Relaxed crystal structures

YO (R-3m), relaxed in r2SCAN+rVV10:
{"group": "R-3m", "cell": {"a": 3.585, "c": 19.324}, "sites": [["Y", "3a", 0, 0, 0], ["Y", "3b", 0, 0, 0.5], ["O", "6c", 0, 0, 0.1131]]}

Y3O (R-3c), relaxed in r2SCAN+rVV10:
{"group": "R-3c", "cell": {"a": 6.117, "c": 17.071}, "sites": [["Y", "18e", 0.3478, 0, 0.25], ["O", "6b", 0, 0, 0]]}

Y2Bi (I4/mmm), relaxed in r2SCAN+rVV10:
{"group": "I4/mmm", "cell": {"a": 4.519, "c": 17.237}, "sites": [["Y", "4c", 0, 0.5, 0], ["Y", "4e", 0, 0, 0.1778], ["Bi", "4e", 0, 0, 0.3617]]}

Y2Bi (P4/nmm), relaxed in r2SCAN+rVV10:
{"group": "P4/nmm", "origin": 2, "cell": {"a": 4.529, "c": 8.587}, "sites": [["Y", "2a", 0.75, 0.25, 0], ["Y", "2c", 0.25, 0.25, 0.3497], ["Bi", "2c", 0.25, 0.25, 0.7187]]}
